Relaxed structures from a DFT study of an O vacancy in a stack of amorphous Al2O3 between Mo(110) electrodes with 6.2 more O per nm²

They can include metastable forms and reference structures, such as a clean host or a free molecule. Learned potentials proposed many of the starting structures, and made any amorphous part.

A periodic cell (Al66Mo80O112), relaxed in r2SCAN:
258
Lattice="10.3305 0 0 -0.961 10.8722 0 -0.2995 -0.2662 28.168" pbc="T T T"
Mo 1.657 2.392 0.005
Mo 9.424 2.909 0.022
Mo 6.553 3.777 0.018
Mo 8.844 5.768 0.025
Mo 1.024 7.746 -0.003
Mo 6.94 1.056 0.111
Mo 4.3 1.612 0.084
Mo 1.114 5.223 0.103
Mo 3.476 9.845 0.05
Mo 0.876 10.541 0.096
Mo 3.622 7.195 0.188
Mo -0.4 9.5 2.122
Mo 7.321 10.104 2.13
Mo 2.998 0.645 2.199
Mo 0.348 1.328 2.248
Mo 7.996 1.953 2.213
Mo 5.367 2.662 2.246
Mo 2.737 3.37 2.155
Mo 0.059 4.012 2.243
Mo 7.747 4.724 2.188
Mo 5.118 5.383 2.245
Mo 2.493 6.071 2.219
Mo -0.166 6.81 2.228
Mo 7.505 7.459 2.172
Mo 4.897 8.101 2.202
Mo 4.67 10.757 2.246
Mo 2.206 8.802 2.297
Mo 9.462 0.29 4.407
Mo 1.547 2.324 4.439
Mo 9.224 3.032 4.447
Mo 3.94 4.379 4.444
Mo 6.341 6.418 4.433
Mo 1.055 7.776 4.414
Mo 8.726 8.464 4.429
Mo 6.86 0.967 4.459
Mo 4.186 1.643 4.459
Mo 6.581 3.679 4.451
Mo 1.299 5.064 4.454
Mo 8.961 5.745 4.457
Mo 3.701 7.099 4.482
Mo 6.099 9.134 4.471
Mo 3.481 9.802 4.468
Mo 0.804 10.48 4.459
Mo 5.399 2.641 6.648
Mo -0.374 9.477 6.595
Mo 3.007 0.603 6.713
Mo 0.339 1.287 6.693
Mo 8.048 1.925 6.689
Mo 2.745 3.335 6.66
Mo 0.11 3.993 6.657
Mo 7.759 4.699 6.658
Mo 5.128 5.385 6.689
Mo 2.515 6.026 6.688
Mo -0.148 6.724 6.677
Mo 7.527 7.464 6.674
Mo 2.279 8.754 6.715
Mo 7.324 10.137 6.731
Mo 4.94 8.049 6.776
Mo 4.698 10.769 6.775
Mo 8.969 5.735 8.703
Mo 6.647 3.557 8.783
Mo 1.035 7.819 8.778
Mo 8.828 8.418 8.843
Mo 9.549 0.18 8.926
Mo 4.217 1.586 8.857
Mo 1.646 2.291 8.908
Mo 9.326 3.082 8.855
Mo 3.989 4.21 8.918
Mo 1.378 4.985 8.897
Mo 0.847 10.402 8.873
Mo 6.791 0.902 8.954
Mo 6.296 6.131 8.986
Mo 6.158 8.965 9.037
Mo 3.582 9.651 8.965
Mo 3.644 7.057 9.079
O -0.301 4.677 10.041
O 2.635 0.97 10.152
O 7.346 7.662 10.152
O 5.022 0.337 10.271
O 0.049 1.962 10.251
O 2.396 3.742 10.323
O 4.588 5.683 10.315
O 1.723 6.577 10.259
O 6.913 10.656 10.372
O 4.556 8.484 10.499
O 6.711 4.586 10.812
Al 7.862 3.287 11.191
Al 0.287 6.692 11.459
Al 3.668 0.421 11.623
Al 5.392 5.228 11.909
Al 7.623 7.34 11.881
O 7.095 1.856 11.979
Al 0.111 2.194 12.041
Al 2.923 3.457 12.048
O 8.945 6.225 11.985
Al 8.056 0.323 12.081
O 4.139 2.126 12.052
O 0.46 8.32 12.126
O 9.2 3.438 12.338
O 5.938 6.896 12.333
O 9.819 0.562 12.357
Al 4.594 8.182 12.422
O 8.137 8.941 12.401
O 1.26 10.559 12.42
Al -0.446 9.868 12.558
O 3.668 9.953 12.624
O 0.864 5.603 12.734
O 3.046 7.355 12.725
Al 5.657 2.345 12.937
O 1.524 2.748 12.899
Al 2.009 8.908 12.88
O 5.911 4.07 13.231
Al 9.577 4.916 13.33
Al 2.514 5.754 13.38
O 6.541 10.543 13.639
Al 7.779 9.358 14.109
O 5.02 8.603 14.178
Al 4.731 10.43 14.167
O 5.631 1.344 14.293
O 8.122 5.416 14.312
O -0.822 9.708 14.364
O 1.711 8.692 14.579
Al 1.735 3.182 14.8
O 0.045 4.067 14.758
Al 6.674 4.397 14.836
O 3.226 2.366 14.978
O 2.227 5.115 15.031
O 7.398 7.971 15.056
O 7.913 3.135 15.39
O -0.224 6.982 15.424
Al 0.144 8.745 15.519
Al 8.367 6.587 15.58
O 3.656 10.518 15.599
O 5.898 5.91 15.652
Al 5.6 7.749 15.675
Al 4.575 1.649 15.843
Al 2.807 9.068 15.917
O 5.515 3.454 16.084
Al 0.785 5.611 16.087
Al 9.543 3.203 16.213
O 0.84 2.327 16.26
O 3.872 7.742 16.355
Al 7.039 2.693 16.884
O 1.343 9.289 16.86
O 6.106 1.185 17.05
O 9.182 9.15 17.027
O 6.304 9.152 16.979
O -0.499 4.764 17.104
Al 5.548 4.981 17.212
O 8.058 6.686 17.311
O 1.684 6.426 17.438
O 3.438 1.428 17.506
O 8.688 2.174 17.556
Al 1.71 1.739 17.656
Al 7.741 8.379 17.679
O 7.079 4.272 17.827
Al 3.538 6.714 17.761
Al 5.648 10.561 17.841
O 3.838 4.857 17.916
Al 0.165 9.62 18.043
O 5.4 6.675 18.104
Al 8.644 5.28 18.466
O 4.167 9.934 18.557
O 1.131 0.36 18.662
Al 4.152 0.531 18.821
O 1.634 3.021 18.92
Al 1.12 6.853 19.072
Al 2.936 4.176 19.232
O 7.527 0.33 19.263
Al 8.43 1.946 19.28
O 2.929 7.597 19.269
O -0.549 6.451 19.445
O 7.535 8.235 19.483
O 0.308 8.66 19.512
Al 6.243 6.88 19.618
O 9.237 3.85 19.688
O 7.451 5.697 19.926
O 2.205 10.379 19.913
O 5.109 1.362 19.97
O 2.019 5.499 20.042
Al 3.398 9.117 20.107
Al 0.393 3.061 20.164
O 9.884 1.467 20.319
O 7.158 2.741 20.295
Al 9.13 7.905 20.384
Al 0.549 10.605 20.459
O 3.787 3.517 20.637
Al 6.464 0.391 20.77
O 4.9 6.637 20.751
Al 7.741 4.309 20.915
Al 5.449 2.805 21.019
Al 3.131 6.556 20.976
O 4.757 9.629 21.134
O -0.915 9.803 21.31
O 2.588 8.099 21.687
Al 9.481 0.488 21.825
O 1.087 3.511 21.78
O 1.917 0.71 21.851
O 6.101 4.381 21.858
O 6.892 10.577 21.934
O 6.002 1.522 22.206
Al 2.874 3.782 22.178
O 9.065 7.516 22.183
O 8.865 4.693 22.285
O 3.425 5.472 22.424
Al 5.306 5.9 22.404
Al 5.862 9.179 22.438
O 8.903 2.093 22.492
O 6.265 7.471 22.666
Al -0.37 3.442 22.816
Al -1.011 9.137 23.125
Al 2.967 0.853 23.198
Al 7.347 1.903 23.22
O 3.623 2.557 23.215
Al 8.917 6.123 23.278
Al 2.203 8.534 23.34
O -0.2 0.105 23.518
O 2.841 10.165 23.671
O 0.502 8.565 23.877
O 5.343 9.193 24.155
O 7.071 3.277 24.306
O 0.028 5.779 24.292
O 5.15 5.874 24.314
O 7.924 8.95 24.339
O 0.144 3.019 24.408
O 7.607 6.116 24.44
Al 6.597 7.668 24.537
O 7.346 0.814 24.616
O 2.506 7.29 24.606
Al 0.466 1.253 24.733
O 2.193 1.278 24.761
O 2.566 4.304 24.892
Al 4.151 10.268 24.932
Al 6.457 4.784 25.046
Al 3.494 5.845 25.02
Al 3.523 2.64 25.148
Al 0.693 7.256 25.2
Al 7.554 10.498 25.203
O 4.83 1.127 25.315
Al 0.821 4.44 25.35
Al 6.294 2.127 25.494
O 5.113 3.557 25.766
O 9.901 0.438 26.005
O 6.596 7.697 26.448
O 1.186 5.957 26.465
O -0.337 8.081 26.481
O 4.167 9.456 26.494
O 4.074 5.871 26.746
O 7.056 4.95 26.804
O 7.32 2.269 26.942
O 0.372 3.45 26.855
O 6.8 10.366 26.897
O 2.983 2.59 26.955
Mo 8.403 7.878 27.883
Mo 5.905 6.323 27.957
Mo 5.712 8.893 27.968
Mo 9.405 0.217 28.063
Mo 3.875 4.192 28.094

A periodic cell (Al66Mo80O112), relaxed in r2SCAN:
258
Lattice="10.3305 0 0 -0.961 10.8722 0 -0.2995 -0.2662 28.168" pbc="T T T"
Mo 1.64 2.453 0.006
Mo 9.404 2.969 0.02
Mo 6.537 3.825 0.029
Mo 8.826 5.821 0.022
Mo 6.914 1.117 0.116
Mo 4.278 1.677 0.092
Mo 1.084 5.277 0.103
Mo 3.453 9.919 0.057
Mo 0.858 10.613 0.097
Mo 3.602 7.243 0.186
Mo -0.423 9.563 2.124
Mo 7.299 10.169 2.124
Mo 2.973 0.714 2.204
Mo 0.325 1.398 2.249
Mo 7.976 2.018 2.211
Mo 2.721 3.435 2.165
Mo 7.727 4.787 2.182
Mo 5.102 5.448 2.25
Mo 2.467 6.137 2.215
Mo -0.194 6.877 2.223
Mo 7.486 7.519 2.166
Mo 4.871 8.17 2.199
Mo 4.648 10.83 2.247
Mo 5.348 2.725 2.255
Mo 0.039 4.076 2.255
Mo 2.185 8.872 2.271
Mo 9.436 0.377 4.41
Mo 3.928 4.441 4.449
Mo 1.273 5.138 4.442
Mo 6.326 6.475 4.421
Mo 1.031 7.851 4.399
Mo 8.693 8.543 4.429
Mo 6.077 9.21 4.446
Mo 0.784 10.546 4.446
Mo 6.838 1.035 4.46
Mo 4.167 1.721 4.462
Mo 1.523 2.396 4.457
Mo 9.195 3.116 4.453
Mo 6.581 3.738 4.459
Mo 8.947 5.811 4.462
Mo 3.675 7.17 4.461
Mo 3.448 9.88 4.458
Mo 0.314 1.404 6.647
Mo 5.124 5.45 6.642
Mo 2.488 6.118 6.641
Mo 7.533 7.56 6.648
Mo -0.428 9.565 6.585
Mo 2.974 0.674 6.713
Mo 8.007 2.055 6.712
Mo 5.404 2.684 6.67
Mo 2.726 3.401 6.657
Mo 0.07 4.081 6.694
Mo 7.758 4.785 6.718
Mo -0.176 6.832 6.672
Mo 4.878 8.138 6.673
Mo 2.234 8.832 6.715
Mo 7.274 10.243 6.714
Mo 5.629 -0.033 6.786
Mo 8.965 5.894 8.739
Mo 9.461 0.376 8.776
Mo 4.171 1.694 8.85
Mo 4.093 4.33 8.794
Mo 1.412 5.122 8.811
Mo 0.985 7.962 8.771
Mo 0.748 10.51 8.826
Mo 1.462 2.329 8.915
Mo 6.25 6.406 8.852
Mo 8.685 8.532 8.9
Mo 5.93 8.934 8.918
Mo 9.339 3.166 8.956
Mo 6.669 3.604 8.958
Mo 3.529 9.746 8.958
Mo 3.646 7.123 9.055
Mo 6.789 1.22 9.194
O 2.575 1.018 10.076
O 2.513 3.87 10.087
O -0.189 5.043 10.143
O 7.326 9.989 10.149
O 1.81 6.678 10.17
O 7.88 6.982 10.185
O 4.929 0.431 10.29
O 4.676 5.749 10.272
O 4.609 8.538 10.579
O 0.517 2.598 10.815
O 6.57 4.159 11.006
O 7.24 1.323 11.381
Al 0.497 6.277 11.47
Al 3.554 0.432 11.596
Al 2.02 3.329 11.738
Al 7.182 10.725 11.792
Al 5.282 5.128 11.902
Al 7.81 6.992 11.947
O 9.834 0.277 12.148
O 3.578 2.207 12.1
Al 7.173 2.916 12.097
O 0.528 7.992 12.137
O 1.198 10.345 12.249
Al -0.152 1.982 12.299
O 6.065 6.745 12.323
O 1.481 5.031 12.362
O 9.215 5.971 12.355
Al 4.703 8.062 12.394
O 8.158 8.684 12.37
Al -0.427 9.58 12.446
O 3.593 9.965 12.613
O 8.832 3.116 12.706
O 3.137 7.282 12.725
Al 2.055 8.782 12.8
O 1.224 2.535 13.236
O 5.99 3.733 13.317
Al 2.888 5.603 13.356
Al 9.297 4.643 13.53
O 6.55 10.433 13.461
Al 4.47 2.654 13.551
Al 7.755 9.247 14.041
Al 4.71 10.448 14.001
O 5.512 1.363 14.12
O 5.033 8.577 14.139
O -0.841 9.601 14.277
O 7.965 5.361 14.442
O 1.727 8.678 14.525
Al 1.709 3.219 14.833
O 3.359 2.485 14.926
O 0.023 4.179 14.862
Al 6.608 4.299 14.946
O 2.251 5.077 14.998
O 7.37 7.92 15.077
O -0.23 6.965 15.42
O 7.955 3.095 15.472
Al 0.16 8.729 15.464
O 3.701 10.518 15.548
Al 8.375 6.579 15.622
O 5.77 5.842 15.679
Al 5.578 7.714 15.652
Al 2.822 9.071 15.85
Al 4.675 1.514 15.929
O 5.518 3.364 16.145
Al 0.799 5.621 16.076
O 0.918 2.382 16.288
Al 9.567 3.217 16.329
O 3.874 7.76 16.357
O 1.355 9.328 16.793
O 6.172 1.128 17.042
Al 7.08 2.659 16.959
O 6.321 9.133 17.003
O 9.197 9.134 17
O -0.463 4.776 17.182
Al 5.534 4.98 17.276
O 8.053 6.668 17.337
O 1.69 6.447 17.427
O 3.469 1.394 17.468
O 8.739 2.168 17.624
Al 1.741 1.743 17.696
Al 7.762 8.372 17.683
O 7.079 4.258 17.844
Al 3.54 6.735 17.767
O 3.824 4.853 17.931
Al 5.69 10.522 17.89
Al 0.19 9.613 18.007
O 5.396 6.67 18.13
Al 8.662 5.292 18.52
O 1.141 0.357 18.633
O 4.187 9.94 18.585
Al 4.166 0.522 18.841
O 1.667 3.008 18.957
Al 1.113 6.87 19.069
O 7.54 0.356 19.295
Al 2.94 4.198 19.271
O 2.93 7.613 19.27
Al 8.459 1.968 19.35
O -0.548 6.454 19.485
O 7.55 8.244 19.487
O 0.318 8.648 19.464
Al 6.25 6.9 19.64
O 9.249 3.84 19.726
O 7.442 5.694 19.932
O 2.195 10.38 19.899
O 5.106 1.392 19.972
O 2.011 5.519 20.044
Al 3.392 9.122 20.145
Al 0.419 3.073 20.208
O 9.936 1.461 20.333
O 7.152 2.764 20.314
Al 9.149 7.943 20.401
Al 0.543 10.656 20.451
O 3.784 3.545 20.67
Al 6.466 0.419 20.794
O 4.897 6.668 20.759
Al 7.725 4.329 20.955
Al 3.128 6.575 20.981
Al 5.437 2.828 21.054
O 4.754 9.665 21.157
O -0.892 9.81 21.288
O 2.586 8.126 21.682
Al 9.499 0.501 21.841
O 1.949 0.759 21.823
O 1.091 3.548 21.811
O 6.09 4.412 21.878
O 6.908 10.599 21.936
O 6.016 1.544 22.218
Al 2.874 3.816 22.229
O 9.06 7.545 22.191
O 8.859 4.723 22.297
O 3.425 5.509 22.426
Al 5.3 5.941 22.424
O 8.915 2.12 22.474
Al 5.869 9.215 22.461
O 6.263 7.507 22.666
Al -0.376 3.477 22.842
Al -1.01 9.159 23.143
Al 2.967 0.879 23.2
Al 7.369 1.932 23.23
O 3.644 2.571 23.211
Al 8.914 6.154 23.292
Al 2.201 8.555 23.345
O -0.145 0.127 23.492
O 2.831 10.187 23.667
O 0.502 8.58 23.875
O 5.337 9.231 24.167
O 7.111 3.313 24.302
O 0.028 5.796 24.285
O 5.146 5.93 24.322
O 7.91 8.993 24.334
O 0.139 3.032 24.422
O 7.599 6.15 24.441
O 7.364 0.849 24.616
O 2.508 7.314 24.6
Al 6.584 7.694 24.552
Al 0.467 1.267 24.746
O 2.195 1.31 24.758
O 2.56 4.331 24.847
Al 4.128 10.287 24.948
Al 6.449 4.809 25.044
Al 3.488 5.872 25.038
Al 3.534 2.672 25.149
Al 0.692 7.274 25.206
Al 7.52 10.512 25.244
O 4.836 1.149 25.308
Al 0.824 4.465 25.353
Al 6.294 2.163 25.483
O 5.112 3.587 25.686
O 9.896 0.438 25.997
O 6.582 7.747 26.449
O 1.2 5.983 26.451
O -0.366 8.092 26.457
O 4.141 9.466 26.497
O 7.024 4.994 26.803
O 4.061 5.893 26.754
O 7.298 2.321 26.94
O 2.978 2.654 26.948
O 0.358 3.496 26.853
O 6.766 10.416 26.911
Mo 8.384 7.93 27.877
Mo 5.885 6.368 27.962
Mo 5.683 8.937 27.977
Mo 9.387 0.27 28.073
Mo 3.83 4.243 28.145
Mo 0.7 7.539 28.159

A periodic cell (Al66Mo80O112), relaxed in HSE06:
258
Lattice="10.3305 0 0 -0.961 10.8722 0 -0.2995 -0.2662 28.168" pbc="T T T"
Mo 1.602 2.469 0.045
Mo 6.498 3.825 0.021
Mo 0.961 7.807 0.029
Mo 6.892 1.159 0.149
Mo 4.243 1.696 0.133
Mo 9.389 2.97 0.058
Mo 1.028 5.295 0.133
Mo 8.8 5.855 0.065
Mo 3.441 9.931 0.105
Mo 0.816 10.639 0.144
Mo 3.59 7.255 0.213
Mo 2.938 0.732 2.222
Mo 7.927 2.036 2.233
Mo 2.676 3.45 2.187
Mo 7.679 4.82 2.209
Mo 2.418 6.157 2.231
Mo 7.442 7.544 2.199
Mo 4.823 8.185 2.215
Mo -0.452 9.593 2.154
Mo 7.254 10.194 2.161
Mo 0.283 1.418 2.272
Mo 5.308 2.749 2.262
Mo -0.014 4.098 2.266
Mo 5.055 5.447 2.25
Mo -0.233 6.906 2.253
Mo 2.137 8.89 2.292
Mo 4.605 10.839 2.268
Mo 9.392 0.398 4.424
Mo 3.884 4.463 4.438
Mo 6.275 6.516 4.421
Mo 0.98 7.887 4.416
Mo 8.649 8.577 4.448
Mo 6.794 1.078 4.474
Mo 4.134 1.739 4.478
Mo 1.481 2.426 4.451
Mo 9.157 3.144 4.462
Mo 6.531 3.768 4.463
Mo 1.22 5.183 4.463
Mo 8.902 5.84 4.476
Mo 3.63 7.192 4.455
Mo 6.031 9.24 4.471
Mo 3.415 9.9 4.462
Mo 0.736 10.583 4.467
Mo 2.677 3.434 6.642
Mo 5.052 5.452 6.628
Mo 2.408 6.143 6.636
Mo 7.47 7.588 6.613
Mo -0.472 9.606 6.627
Mo 2.95 0.696 6.708
Mo 0.269 1.444 6.659
Mo 7.957 2.055 6.7
Mo 5.355 2.712 6.697
Mo 0 4.129 6.692
Mo 7.683 4.835 6.679
Mo -0.266 6.885 6.711
Mo 4.837 8.16 6.695
Mo 2.181 8.855 6.707
Mo 7.21 10.267 6.723
Mo 5.594 -0.042 6.785
Mo 8.784 5.976 8.729
Mo 9.646 0.524 8.836
Mo 4.159 1.649 8.848
Mo 3.864 4.293 8.849
Mo 1.31 5.15 8.82
Mo 6.086 6.27 8.772
Mo 0.953 8.025 8.776
Mo 1.553 2.407 8.868
Mo 9.181 3.356 8.88
Mo 6.609 3.607 8.929
Mo 6 8.814 8.92
Mo 8.659 8.832 8.879
Mo 3.499 9.746 8.95
Mo 0.893 10.582 8.851
Mo 3.538 7.136 9.026
Mo 6.819 1.19 9.145
O 7.506 7.367 9.998
O -0.333 5.007 10.07
O 7.239 10.228 10.082
O 4.995 0.368 10.232
O -0.083 2.181 10.227
O 2.262 3.908 10.218
O 4.566 5.734 10.188
O 1.684 6.694 10.169
O 2.601 1.342 10.363
O 4.475 8.502 10.469
O 6.452 4.18 10.952
O 7.309 1.417 11.396
Al 0.228 6.484 11.361
Al 3.77 0.29 11.62
Al 2.709 2.85 11.57
Al 8.191 -0.083 11.828
Al 5.17 5.136 11.807
Al 7.592 7.198 11.774
Al -0.104 2.133 12.012
Al 7.275 3.048 12.02
O 8.917 6.152 12.116
O 0.427 8.151 12.078
O 9.896 0.399 12.193
O 4.082 1.963 12.23
O 5.906 6.781 12.229
O 8.034 8.857 12.279
O 1.331 10.385 12.318
Al 4.601 8.111 12.382
Al -0.384 9.746 12.442
O 8.975 3.313 12.5
O 0.894 5.439 12.648
O 3.736 9.865 12.618
O 3.061 7.255 12.674
O 1.424 2.631 12.809
Al 1.992 8.737 12.803
Al 2.574 5.599 13.233
O 6.093 3.726 13.329
Al 9.578 4.846 13.331
O 6.586 10.473 13.519
Al 4.729 2.58 13.724
Al 7.777 9.255 14.026
Al 4.805 10.382 14.091
O 5.079 8.52 14.151
O -0.812 9.573 14.249
O 5.661 1.279 14.353
O 8.178 5.312 14.399
O 1.742 8.624 14.526
Al 1.761 3.156 14.7
O 0.09 4 14.752
O 3.399 2.409 14.88
Al 6.802 4.275 14.912
O 2.278 5.006 14.927
O 7.437 7.906 15.056
O 8.018 3.006 15.438
O -0.16 6.913 15.412
Al 0.174 8.691 15.469
Al 8.433 6.541 15.586
Al 5.644 7.655 15.646
O 3.724 10.41 15.591
O 5.939 5.807 15.654
Al 2.85 8.959 15.855
Al 4.711 1.389 15.991
O 5.591 3.343 16.093
Al 0.855 5.542 16.053
O 0.992 2.282 16.209
Al 9.638 3.133 16.233
O 3.929 7.663 16.347
O 1.393 9.242 16.8
Al 7.138 2.594 16.92
O 6.368 9.089 17.023
O 9.25 9.099 16.987
O 6.193 1.087 17.112
O -0.403 4.688 17.113
Al 5.611 4.915 17.223
O 8.135 6.622 17.311
O 1.758 6.353 17.415
O 3.504 1.323 17.478
O 8.796 2.101 17.598
Al 1.771 1.685 17.658
Al 7.821 8.318 17.666
O 7.155 4.199 17.803
Al 3.602 6.659 17.775
O 3.903 4.782 17.918
Al 5.731 10.468 17.932
Al 0.243 9.546 18.026
O 5.456 6.598 18.109
Al 8.711 5.209 18.47
O 1.172 0.307 18.622
O 4.227 9.888 18.632
Al 4.194 0.463 18.866
O 1.713 2.95 18.936
Al 1.157 6.789 19.046
Al 2.999 4.135 19.248
O 7.589 0.311 19.323
Al 8.508 1.931 19.331
O 2.982 7.557 19.276
O 0.338 8.515 19.431
O -0.49 6.326 19.477
O 7.61 8.168 19.469
Al 6.301 6.83 19.619
O 9.291 3.763 19.707
O 7.497 5.631 19.902
O 2.187 10.323 19.901
O 5.137 1.339 19.987
O 2.081 5.457 20.024
Al 0.472 3.036 20.197
Al 3.405 9.078 20.178
O 7.189 2.726 20.295
O -0.331 1.418 20.355
Al 9.197 7.822 20.369
Al 1.515 -0.137 20.473
O 3.827 3.487 20.663
Al 6.499 0.381 20.811
O 4.964 6.632 20.766
Al 7.771 4.283 20.944
Al 5.488 2.792 21.035
Al 3.185 6.53 20.964
O 4.759 9.645 21.2
O -0.82 9.809 21.299
O 2.629 8.072 21.697
O 2.035 0.803 21.831
O 1.119 3.526 21.804
Al 9.504 0.476 21.858
O 6.134 4.377 21.863
O 6.933 10.551 21.954
O 6.05 1.528 22.221
Al 2.912 3.772 22.205
O 9.062 7.515 22.183
O 8.889 4.699 22.307
O 3.458 5.462 22.406
Al 5.322 5.891 22.449
O 8.912 2.107 22.486
Al 5.869 9.202 22.507
O 6.221 7.49 22.75
Al -0.342 3.446 22.839
Al -0.986 9.147 23.127
Al 2.997 0.878 23.248
Al 7.364 1.957 23.261
O 3.651 2.583 23.274
Al 8.916 6.131 23.31
Al 2.208 8.517 23.354
O -0.105 0.12 23.489
O 2.828 10.156 23.7
O 0.506 8.544 23.882
O 5.375 9.271 24.227
O 7.033 3.316 24.341
O 0.014 5.786 24.331
O 5.123 5.826 24.343
O 7.933 8.997 24.342
O 0.151 3.02 24.434
O 7.596 6.141 24.468
O 7.383 0.876 24.647
O 2.504 7.287 24.621
Al 6.626 7.711 24.593
Al 0.466 1.245 24.768
O 2.196 1.296 24.795
O 2.557 4.323 24.93
Al 4.117 10.283 24.985
Al 6.442 4.815 25.114
Al 3.483 5.856 25.079
Al 3.511 2.665 25.209
Al 0.679 7.268 25.244
O 4.828 1.156 25.306
Al 7.494 10.5 25.274
Al 0.811 4.456 25.393
Al 6.29 2.148 25.535
O 5.118 3.572 25.882
O 9.883 0.417 26.014
O 1.181 5.99 26.503
O 6.582 7.766 26.488
O -0.386 8.088 26.5
O 4.124 9.501 26.548
O 4.061 5.924 26.791
O 0.313 3.504 26.894
O 7.028 5.024 26.864
O 7.309 2.335 26.977
O 2.933 2.65 27.003
O 6.75 10.436 26.956
Mo 8.378 7.941 27.921
Mo 5.865 6.411 28
Mo 5.663 8.958 28.009
Mo 9.354 0.309 28.09
Mo 3.824 4.273 28.146
